Relaxed crystal structures

CaZnSi7P2 (R3m), relaxed in HSE06:
{"group": "R3m", "cell": {"a": 3.853, "c": 52.203}, "sites": [["Ca", "3a", 0, 0, 0], ["P", "3a", 0, 0, 0.6969], ["Zn", "3a", 0, 0, 0.3804], ["Si", "3a", 0, 0, 0.427], ["Si", "3a", 0, 0, 0.1078], ["Si", "3a", 0, 0, 0.1531], ["Si", "3a", 0, 0, 0.8345], ["Si", "3a", 0, 0, 0.8798], ["Si", "3a", 0, 0, 0.561], ["Si", "3a", 0, 0, 0.6058], ["P", "3a", 0, 0, 0.2885]]}

CaZnSi7P2 (P21/m), relaxed in HSE06:
{"group": "P2_1/m", "cell": {"a": 6.651, "b": 3.812, "c": 17.602, "beta": 96.85}, "sites": [["Ca", "2e", 0.2525, 0.25, -0.0046], ["P", "2e", 0.972, 0.25, 0.1137], ["Zn", "2e", 0.6282, 0.25, 0.1616], ["Si", "2e", 0.6852, 0.25, 0.2962], ["Si", "2e", 0.3708, 0.25, 0.3431], ["Si", "2e", 0.4065, 0.25, 0.4784], ["Si", "2e", 0.0881, 0.25, 0.5237], ["Si", "2e", 0.1369, 0.25, 0.658], ["Si", "2e", 0.8146, 0.25, 0.7015], ["Si", "2e", 0.8465, 0.25, 0.8377], ["P", "2e", 0.5632, 0.25, 0.8962]]}

NaGaSi7P2 (P21/m), relaxed in HSE06:
{"group": "P2_1/m", "cell": {"a": 6.57, "b": 3.78, "c": 18.091, "beta": 96.67}, "sites": [["Na", "2e", 0.2513, 0.25, 0.0002], ["P", "2e", 0.9698, 0.25, 0.121], ["Ga", "2e", 0.6346, 0.25, 0.1705], ["Si", "2e", 0.6863, 0.25, 0.3031], ["Si", "2e", 0.3678, 0.25, 0.347], ["Si", "2e", 0.4073, 0.25, 0.4783], ["Si", "2e", 0.0886, 0.25, 0.5232], ["Si", "2e", 0.1321, 0.25, 0.6537], ["Si", "2e", 0.8132, 0.25, 0.6993], ["Si", "2e", 0.8498, 0.25, 0.8311], ["P", "2e", 0.5526, 0.25, 0.8844]]}

NaAlSi7P2 (R3m), relaxed in HSE06:
{"group": "R3m", "cell": {"a": 3.787, "c": 54.604}, "sites": [["Na", "3a", 0, 0, 0], ["P", "3a", 0, 0, 0.6994], ["Al", "3a", 0, 0, 0.3828], ["Si", "3a", 0, 0, 0.4282], ["Si", "3a", 0, 0, 0.1102], ["Si", "3a", 0, 0, 0.1533], ["Si", "3a", 0, 0, 0.8348], ["Si", "3a", 0, 0, 0.878], ["Si", "3a", 0, 0, 0.5593], ["Si", "3a", 0, 0, 0.602], ["P", "3a", 0, 0, 0.2854]]}

LiGaSi7P2 (P3m1), relaxed in HSE06:
{"group": "P3m1", "cell": {"a": 3.78, "c": 17.704}, "sites": [["Li", "1a", 0, 0, 0], ["P", "1c", "2/3", "1/3", 0.072], ["Ga", "1b", "1/3", "2/3", 0.1277], ["Si", "1b", "1/3", "2/3", 0.2648], ["Si", "1a", 0, 0, 0.3106], ["Si", "1a", 0, 0, 0.4438], ["Si", "1c", "2/3", "1/3", 0.4895], ["Si", "1c", "2/3", "1/3", 0.6226], ["Si", "1b", "1/3", "2/3", 0.6681], ["Si", "1b", "1/3", "2/3", 0.7999], ["P", "1a", 0, 0, 0.8513]]}

CsAlSi7P2 (P21/m), relaxed in HSE06:
{"group": "P2_1/m", "cell": {"a": 6.628, "b": 3.816, "c": 19.351, "beta": 96.41}, "sites": [["Cs", "2e", 0.2474, 0.25, -0.0054], ["P", "2e", 0.9775, 0.25, 0.1475], ["Al", "2e", 0.6394, 0.25, 0.1906], ["Si", "2e", 0.6897, 0.25, 0.3164], ["Si", "2e", 0.3711, 0.25, 0.3573], ["Si", "2e", 0.4077, 0.25, 0.4801], ["Si", "2e", 0.088, 0.25, 0.5213], ["Si", "2e", 0.1306, 0.25, 0.6433], ["Si", "2e", 0.81, 0.25, 0.6847], ["Si", "2e", 0.8438, 0.25, 0.808], ["P", "2e", 0.5481, 0.25, 0.8585]]}

RbAlSi7P2 (P21/m), relaxed in HSE06:
{"group": "P2_1/m", "cell": {"a": 6.614, "b": 3.806, "c": 19.028, "beta": 96.47}, "sites": [["Rb", "2e", 0.2476, 0.25, -0.0035], ["P", "2e", 0.975, 0.25, 0.1409], ["Al", "2e", 0.6383, 0.25, 0.1853], ["Si", "2e", 0.6889, 0.25, 0.3132], ["Si", "2e", 0.3703, 0.25, 0.3547], ["Si", "2e", 0.4075, 0.25, 0.4797], ["Si", "2e", 0.088, 0.25, 0.5218], ["Si", "2e", 0.1312, 0.25, 0.6458], ["Si", "2e", 0.811, 0.25, 0.6883], ["Si", "2e", 0.8453, 0.25, 0.8139], ["P", "2e", 0.5486, 0.25, 0.8648]]}

RbGaSi7P2 (P21/m), relaxed in HSE06:
{"group": "P2_1/m", "cell": {"a": 6.614, "b": 3.806, "c": 18.989, "beta": 96.48}, "sites": [["Rb", "2e", 0.2483, 0.25, -0.0045], ["P", "2e", 0.9753, 0.25, 0.1407], ["Ga", "2e", 0.6377, 0.25, 0.1866], ["Si", "2e", 0.6887, 0.25, 0.313], ["Si", "2e", 0.3697, 0.25, 0.3544], ["Si", "2e", 0.4078, 0.25, 0.4796], ["Si", "2e", 0.0885, 0.25, 0.5217], ["Si", "2e", 0.1307, 0.25, 0.6463], ["Si", "2e", 0.8108, 0.25, 0.6888], ["Si", "2e", 0.8454, 0.25, 0.8144], ["P", "2e", 0.5487, 0.25, 0.8648]]}

NaAlSi7P2 (P21/m), relaxed in HSE06:
{"group": "P2_1/m", "cell": {"a": 6.569, "b": 3.781, "c": 36.085, "beta": 93.58}, "sites": [["Si", "2e", 0.7673, 0.25, 0.0341], ["P", "2e", 0.0945, 0.25, 0.0603], ["Na", "2e", 0.4555, 0.25, 0.119], ["P", "2e", 0.7992, 0.25, 0.1787], ["Al", "2e", 0.1566, 0.25, 0.203], ["Si", "2e", 0.171, 0.25, 0.2701], ["Si", "2e", 0.5117, 0.25, 0.2916], ["Si", "2e", 0.5373, 0.25, 0.357], ["Si", "2e", 0.8759, 0.25, 0.3803], ["Si", "2e", 0.898, 0.25, 0.4454], ["Si", "2e", 0.2398, 0.25, 0.4671], ["Si", "2e", 0.2623, 0.25, 0.5324], ["Si", "2e", 0.6019, 0.25, 0.5556], ["Si", "2e", 0.6248, 0.25, 0.621], ["Si", "2e", 0.9675, 0.25, 0.6426], ["Si", "2e", 0.9875, 0.25, 0.7078], ["Si", "2e", 0.3283, 0.25, 0.7311], ["Si", "2e", 0.3569, 0.25, 0.7969], ["P", "2e", 0.6812, 0.25, 0.8235], ["Na", "2e", 0.0434, 0.25, 0.8819], ["P", "2e", 0.3898, 0.25, 0.9412], ["Al", "2e", 0.7444, 0.25, 0.9659]]}

RbGaSi7P2 (P21/c), relaxed in HSE06:
{"group": "P2_1/a", "cell": {"a": 6.585, "b": 7.634, "c": 19.028, "beta": 96.8}, "sites": [["Rb", "4e", 0.2649, 0.1271, 0.0017], ["P", "4e", 0.9724, 0.1129, 0.1358], ["P", "4e", 0.9505, 0.6353, 0.1405], ["Ga", "4e", 0.6493, 0.126, 0.1863], ["Si", "4e", 0.6397, 0.6265, 0.1862], ["Si", "4e", 0.6866, 0.1254, 0.3129], ["Si", "4e", 0.6857, 0.6246, 0.3114], ["Si", "4e", 0.3672, 0.1252, 0.3544], ["Si", "4e", 0.3665, 0.6248, 0.354], ["Si", "4e", 0.4084, 0.124, 0.4788], ["Si", "4e", 0.4109, 0.626, 0.4789]]}

RbGaSi7P2 (Pm), relaxed in HSE06:
{"group": "Pm", "cell": {"a": 6.605, "b": 3.801, "c": 18.894, "beta": 89.98}, "sites": [["Rb", "1a", 0.25, 0, -0.0045], ["P", "1a", 0.9292, 0, 0.1404], ["Ga", "1a", 0.5766, 0, 0.1861], ["Si", "1a", 0.5865, 0, 0.3123], ["Si", "1a", 0.2545, 0, 0.354], ["Si", "1a", 0.2522, 0, 0.479], ["Si", "1a", 0.9186, 0, 0.5203], ["Si", "1a", 0.9209, 0, 0.6441], ["Si", "1a", 0.589, 0, 0.6881], ["Si", "1a", 0.5937, 0, 0.8143], ["P", "1a", 0.9073, 0, 0.8645], ["Rb", "1b", 0.7506, 0.5, 0.0042], ["P", "1b", 0.4068, 0.5, 0.1347], ["Si", "1b", 0.0938, 0.5, 0.1854], ["Si", "1b", 0.0877, 0.5, 0.3108], ["Si", "1b", 0.7535, 0.5, 0.3531], ["Si", "1b", 0.7549, 0.5, 0.4774], ["Si", "1b", 0.4223, 0.5, 0.5204], ["Si", "1b", 0.4205, 0.5, 0.6456], ["Si", "1b", 0.0863, 0.5, 0.6858], ["Ga", "1b", 0.0775, 0.5, 0.8128], ["P", "1b", 0.4293, 0.5, 0.8597]]}
